Relaxed surfaces of MgZn3O4 (Pmn21)

Miller indices refer to the conventional cell with roughly a = 6.5 Å, b = 5.6 Å, c = 5.2 Å. A slab's termination, or an adsorbate's site, needn't be the most stable one. Unless it was free, the lattice is the bulk crystal's, which may come from another functional.

A (010) slab (4 Mg, 16 O and 12 Zn atoms), relaxed in r2SCAN:
32
Lattice="5.1862 0 0 0 6.4864 0 0 0 23.6899" pbc="T T F"
O 3.213 1.634 7.2
O 3.213 4.853 7.2
Zn 5.027 1.617 7.489
Zn 5.027 4.87 7.489
Zn 2.62 0 7.973
Mg 2.593 3.243 8.024
O 0.64 0 8.139
O 0.641 3.243 8.122
O 3.223 3.243 9.94
Mg 0.025 0 10.039
O 3.246 0 9.954
Zn 0.004 3.243 10.06
O 0.644 1.618 10.929
Zn 2.63 1.616 10.869
O 0.644 4.868 10.929
Zn 2.63 4.87 10.869
Zn 0.037 1.627 12.821
O 3.237 1.625 12.761
Zn 0.037 4.859 12.821
O 3.237 4.861 12.761
Zn 2.598 0 13.63
O 0.653 3.243 13.736
Mg 2.618 3.243 13.651
O 0.63 0 13.75
O 3.234 0 15.568
O 3.233 3.243 15.551
Mg 0 0 15.666
Zn 0.027 3.243 15.717
Zn 2.434 1.626 16.201
Zn 2.434 4.86 16.201
O 0.62 1.61 16.49
O 0.62 4.877 16.49

A (110) slab (6 Mg, 24 O and 18 Zn atoms), relaxed in r2SCAN:
48
Lattice="5.1862 0 0 0 8.5801 0 0 0 26.3727" pbc="T T F"
O 0.64 7.948 7.159
Zn 2.465 7.761 7.404
O 3.245 6.079 7.58
Zn 5.082 6.332 7.725
O 0.641 2.467 8.275
O 3.237 0.587 8.537
Mg 0.013 0.666 8.451
Zn 2.463 2.338 8.561
O 0.643 5.507 9.321
Mg 2.605 5.452 9.29
Zn 0.023 3.657 9.627
O 3.235 3.655 9.709
O 0.616 0.006 10.273
Zn 2.597 8.538 10.356
O 3.213 6.709 10.703
Zn 0.013 6.765 10.724
O 0.626 3.074 11.452
Zn 2.6 3.051 11.489
Zn 0.018 1.219 11.703
O 3.216 1.196 11.751
O 0.623 6.128 12.481
Zn 2.604 6.121 12.484
Mg 0.014 4.299 12.847
O 3.227 4.29 12.879
O 0.634 0.611 13.494
Mg 2.607 0.602 13.526
Zn 0.011 7.36 13.889
O 3.216 7.353 13.892
O 0.623 3.705 14.621
Zn 2.611 3.682 14.67
O 3.219 1.827 14.92
Zn 0.007 1.85 14.884
Zn 2.606 6.716 15.649
O 0.62 6.772 15.67
Zn 0.003 4.943 16.016
O 3.209 4.895 16.099
O 0.642 1.247 16.664
Zn 2.616 1.244 16.745
Mg 0.012 8.03 17.083
O 3.236 7.975 17.052
Zn 5.056 2.563 17.811
O 0.644 4.314 17.835
Mg 2.606 4.235 17.921
O 3.234 2.434 18.098
Zn 2.489 7.149 18.648
O 0.652 7.403 18.793
Zn 5.058 5.72 18.969
O 3.234 5.533 19.214

A (100) slab (4 Mg, 16 O and 12 Zn atoms), relaxed in r2SCAN with the first 16 atoms held:
32
Lattice="5.1862 0 0 0 5.6164 0 0 0 25.6798" pbc="T T F"
Mg 0.001 0.932 10.403
O 3.213 0.931 10.403
O 0.61 4.684 10.403
Zn 2.592 4.665 10.403
O 0.611 1.868 12.016
Zn 2.594 1.877 12.024
Zn 0.001 3.74 12.026
O 3.204 3.748 12.033
O 3.203 0.933 13.646
Zn 5.185 0.951 13.646
O 0.62 4.686 13.646
Mg 2.594 4.684 13.646
O 0.611 1.868 15.277
Zn 2.594 1.877 15.269
Zn 0.001 3.74 15.267
O 3.204 3.748 15.259
O 3.218 0.942 7.161
O 0.634 4.671 7.155
Mg 2.516 4.797 7.274
Zn 5.059 0.749 7.396
Zn 2.605 1.88 8.741
Zn 0.013 3.731 8.741
O 0.622 1.867 8.785
O 3.21 3.753 8.753
Mg 0.015 0.909 16.92
O 3.236 0.946 16.896
O 0.635 4.678 16.891
Zn 2.609 4.698 16.927
Zn 2.483 2.088 18.283
Zn 5.082 3.555 18.294
O 0.651 1.859 18.479
O 3.246 3.785 18.515

A (120) slab (8 Mg, 32 O and 24 Zn atoms), relaxed in r2SCAN:
64
Lattice="5.1862 0 0 0 14.1364 0 0 0 25.4951" pbc="T T F"
O 3.237 3.709 7.177
Zn 5.063 3.912 7.406
O 0.639 5.608 7.362
Zn 2.465 5.361 7.533
O 3.233 0.74 8.517
Mg 2.606 2.537 8.581
O 0.647 2.611 8.651
Zn 5.053 0.868 8.766
O 3.238 6.364 9.03
Mg 0.013 6.459 8.984
O 0.638 8.237 9.321
Zn 2.462 8.04 9.541
O 3.228 11.88 9.795
Zn 2.633 13.693 9.883
Zn 5.053 12.015 10.025
O 0.649 13.771 10.012
O 3.217 3.342 10.339
Zn 0.016 3.412 10.42
O 0.622 5.271 10.515
Zn 2.605 5.191 10.559
Zn 0.02 8.939 10.98
O 3.235 8.944 11.035
Mg 2.605 10.789 11.232
O 0.65 10.798 11.277
O 3.241 0.351 11.71
Mg 0.029 0.395 11.754
Zn 2.63 2.209 11.857
O 0.635 2.254 11.887
O 3.228 5.95 12.265
Zn 0.039 5.977 12.278
O 0.628 7.841 12.528
Zn 2.597 7.805 12.507
Zn 0.004 11.539 12.988
O 3.221 11.503 12.967
O 0.635 13.394 13.23
Zn 2.633 13.367 13.217
Zn 0.037 2.999 13.639
O 3.228 2.954 13.609
Mg 2.622 4.812 13.741
O 0.648 4.857 13.785
O 3.243 8.546 14.219
Mg 0.011 8.555 14.263
O 0.642 10.4 14.46
Zn 2.613 10.405 14.515
Zn 0.012 0.016 14.936
O 3.215 14.073 14.981
Zn 2.609 1.796 15.075
O 0.624 1.865 15.156
O 3.242 5.573 15.483
Zn 2.46 7.329 15.47
Zn 0.04 5.651 15.612
O 0.635 7.464 15.7
Zn 5.055 11.304 15.954
O 3.231 11.107 16.174
Mg 2.606 12.885 16.511
O 0.645 12.98 16.465
Zn 2.46 4.339 16.729
O 3.24 2.596 16.844
Mg 0.013 2.671 16.914
O 0.64 4.468 16.978
Zn 5.058 13.983 17.962
Zn 2.47 1.296 18.089
O 3.232 13.736 18.133
O 0.644 1.499 18.318
